Relaxed point defects in Rb5AgP2 (P63/mmc)

Each is one defect in a periodic cell, named by the atoms that it adds and removes. Nearby atoms may have rearranged, and its site needn't be the most stable one. Unless it was free, the lattice is the bulk crystal's, which may come from another functional.

One Ag vacancy (Ag7P16Rb40, net moment 0.9 μB), relaxed in r2SCAN+rVV10:
63
Lattice="-11.7496 0 0 5.8748 -10.1754 0 0 0 19.234" pbc="T T T"
Rb -2.612 -8.666 0.894
Rb 2.611 -8.666 0.894
Rb -0.001 -3.39 0.91
Rb -5.875 -3.014 0.894
P -0.001 -6.739 2.363
P -8.85 -1.716 2.363
P -2.901 -1.716 2.363
Rb -5.875 -9.911 2.758
Rb -8.585 -5.218 2.758
Rb -3.166 -5.218 2.758
Rb -0.001 -10.174 3.2
Rb -0.001 -3.39 4.538
Ag -0.001 -6.784 4.773
Ag -8.811 -1.693 4.773
Ag -2.94 -1.693 4.773
P -5.875 -6.782 4.918
Rb -2.969 -8.46 5.146
Rb 2.968 -8.46 5.146
Rb -5.875 -3.426 5.146
Rb -5.875 -10.137 6.643
Rb -8.781 -5.105 6.643
Rb -2.97 -5.105 6.643
Rb -0.001 -10.174 7.07
P -5.875 -6.782 7.229
P -0.001 -6.8 7.191
P -8.797 -1.685 7.191
P -2.953 -1.685 7.191
Rb -0.001 -3.39 8.5
Rb -2.957 -8.467 8.722
Rb 2.956 -8.467 8.722
Rb -5.875 -3.412 8.722
Rb -5.875 -6.782 10.445
Rb -0.001 -6.736 10.523
Rb -8.853 -1.717 10.523
Rb -2.898 -1.717 10.523
P -0.001 -3.39 11.906
P -2.954 -8.469 12.016
P 2.953 -8.469 12.016
P -5.875 -3.408 12.016
Rb -2.918 -5.074 12.336
Rb 2.917 -5.074 12.336
Rb -0.001 -0.022 12.336
Rb -0.001 -10.174 12.351
Rb -5.875 -6.782 14.107
Ag -0.001 -3.39 14.322
Ag -2.943 -8.475 14.429
Ag 2.942 -8.475 14.429
Rb -0.001 -6.788 14.368
Ag -5.875 -3.397 14.429
Rb -8.807 -1.691 14.368
Rb -2.944 -1.691 14.368
Rb -5.875 -10.156 16.388
Rb -0.001 -10.174 16.38
Rb -8.798 -5.095 16.388
Rb -2.953 -5.095 16.388
P -0.001 -3.39 16.737
P -2.916 -8.49 16.834
P 2.915 -8.49 16.834
P -5.875 -3.365 16.834
Rb -5.875 -6.782 17.974
Rb -0.001 -6.696 18.207
Rb -8.888 -1.737 18.207
Rb -2.863 -1.737 18.207
